Relaxed surfaces of Er2NCl2 (P-3m1)

Miller indices refer to the conventional cell with roughly a = 3.6 Å, c = 9.9 Å. A slab's termination, or an adsorbate's site, needn't be the most stable one. Unless it was free, the lattice is the bulk crystal's, which may come from another functional.

A (0001) slab (2 Cl, 2 Er and 1 N atoms), relaxed in RPBE:
5
Lattice="3.5301 0 0 -1.7651 3.0572 0 0 0 21.3944" pbc="T T F"
Cl 0 2.038 7.589
Er 1.765 1.019 9.396
N 0 0 10.697
Er 0 2.038 11.999
Cl 1.765 1.019 13.805

A (0001) slab with H added as an adsorbate (6 Cl, 6 Er, 1 H and 3 N atoms), relaxed in RPBE with the first 9 atoms held:
16
Lattice="0 6.1143 0 -5.2952 3.0572 0 0 0 21.3944" pbc="T T F"
Cl -3.53 2.038 6.339
Cl 0 2.038 6.339
Cl -1.765 5.095 6.339
Er -1.765 1.019 8.146
Er -3.53 4.076 8.146
Er 0 4.076 8.146
N 0 0 9.447
N -1.765 3.057 9.447
N -3.53 6.114 9.447
Er -3.53 2.038 10.727
Er -1.765 5.095 10.727
Er 0 2.038 10.939
Cl -3.324 3.957 12.523
Cl 0 4.314 12.523
Cl -1.971 7.015 12.523
H 0 2.038 12.904

A (0001) slab with H added as an adsorbate (6 Cl, 6 Er, 1 H and 3 N atoms), relaxed in RPBE with the first 9 atoms held:
16
Lattice="0 6.1143 0 -5.2952 3.0572 0 0 0 21.3944" pbc="T T F"
Cl -3.53 2.038 6.339
Cl 0 2.038 6.339
Cl -1.765 5.095 6.339
Er -1.765 1.019 8.146
Er -3.53 4.076 8.146
Er 0 4.076 8.146
N 0 0 9.447
N -1.765 3.057 9.447
N -3.53 6.114 9.447
Er -3.53 2.054 10.757
Er -5.281 5.087 10.757
Er -1.779 5.087 10.757
Cl -3.529 4.074 12.634
Cl 0 4.076 12.578
Cl -1.765 7.133 12.578
H -3.526 4.066 14.213

A (0001) slab with H added as an adsorbate (6 Cl, 6 Er, 1 H and 3 N atoms), relaxed in RPBE with the first 9 atoms held:
16
Lattice="0 6.1143 0 -5.2952 3.0572 0 0 0 21.3944" pbc="T T F"
Cl -3.53 2.038 6.339
Cl 0 2.038 6.339
Cl -1.765 5.095 6.339
Er -1.765 1.019 8.146
Er -3.53 4.076 8.146
Er 0 4.076 8.146
N 0 0 9.447
N -1.765 3.057 9.447
N -3.53 6.114 9.447
Er 0 1.947 10.878
Er -3.609 2.083 10.878
Er -1.687 5.14 10.878
H 0 -0.001 11.615
Cl -1.921 1.109 12.684
Cl 0 3.896 12.684
Cl -3.374 4.166 12.684

A (0001) slab with OH added as an adsorbate (6 Cl, 6 Er, 1 H, 3 N and 1 O atoms), relaxed in RPBE with the first 9 atoms held:
17
Lattice="0 6.1143 0 -5.2952 3.0572 0 0 0 21.3944" pbc="T T F"
Cl -3.53 2.038 6.339
Cl 0 2.038 6.339
Cl -1.765 5.095 6.339
Er -1.765 1.019 8.146
Er -3.53 4.076 8.146
Er 0 4.076 8.146
N 0 0 9.447
N -1.765 3.057 9.447
N -3.53 6.114 9.447
Er 0 1.978 10.874
Er -3.582 2.068 10.873
Er -1.713 5.125 10.873
O 0 6.114 11.897
Cl 0 3.626 12.793
Cl -3.14 4.301 12.792
Cl -2.156 7.358 12.792
H 0 6.113 12.867

A (0001) slab (6 Cl, 6 Er and 3 N atoms), relaxed in RPBE with the first 9 atoms held:
15
Lattice="0 6.1143 0 -5.2952 3.0572 0 0 0 21.3944" pbc="T T F"
Cl -3.53 2.038 6.339
Cl 0 2.038 6.339
Cl -1.765 5.095 6.339
Er -1.765 1.019 8.146
Er -3.53 4.076 8.146
Er 0 4.076 8.146
N 0 0 9.447
N -1.765 3.057 9.447
N -3.53 6.114 9.447
Er -3.53 2.038 10.749
Er 0 2.038 10.749
Er -1.765 5.095 10.749
Cl -1.765 1.019 12.554
Cl -3.53 4.076 12.554
Cl 0 4.077 12.554

A (0001) slab with O added as an adsorbate (6 Cl, 6 Er, 3 N and 1 O atoms), relaxed in RPBE with the first 9 atoms held:
16
Lattice="0 6.1143 0 -5.2952 3.0572 0 0 0 21.3944" pbc="T T F"
Cl -3.53 2.038 6.339
Cl 0 2.038 6.339
Cl -1.765 5.095 6.339
Er -1.765 1.019 8.146
Er -3.53 4.076 8.146
Er 0 4.076 8.146
N 0 0 9.447
N -1.765 3.057 9.447
N -3.53 6.114 9.447
Er -0.007 2.042 10.763
Er -1.758 5.1 10.764
Er -3.53 8.144 10.764
Cl -1.765 1.019 12.549
Cl -3.53 4.076 12.523
Cl 0 4.076 12.549
O -3.537 4.08 14.114

A (0001) slab with O added as an adsorbate (6 Cl, 6 Er, 3 N and 1 O atoms), relaxed in RPBE with the first 9 atoms held:
16
Lattice="0 6.1143 0 -5.2952 3.0572 0 0 0 21.3944" pbc="T T F"
Cl -3.53 2.038 6.339
Cl 0 2.038 6.339
Cl -1.765 5.095 6.339
Er -1.765 1.019 8.146
Er -3.53 4.076 8.146
Er 0 4.076 8.146
N 0 0 9.447
N -1.765 3.057 9.447
N -3.53 6.114 9.447
Er 0 1.922 11.019
Er -3.63 2.096 11.019
Er -1.665 5.153 11.019
O 0 0 11.822
Cl -2.111 1.219 12.826
Cl 0 3.677 12.826
Cl -3.184 4.276 12.826

A (0001) slab with CO added as an adsorbate (1 C, 6 Cl, 6 Er, 3 N and 1 O atoms), relaxed in RPBE with the first 9 atoms held:
17
Lattice="0 6.1143 0 -5.2952 3.0572 0 0 0 21.3944" pbc="T T F"
Cl -3.53 2.038 6.339
Cl 0 2.038 6.339
Cl -1.765 5.095 6.339
Er -1.765 1.019 8.146
Er -3.53 4.076 8.146
Er 0 4.076 8.146
N 0 0 9.447
N -1.765 3.057 9.447
N -3.53 6.114 9.447
Er -3.53 2.039 10.749
Er 0 2.038 10.749
Er -1.765 5.095 10.749
Cl -1.765 1.019 12.554
Cl -3.53 4.076 12.553
Cl 0 4.076 12.554
O -0.016 5.909 16.394
C -1.108 5.75 16.682
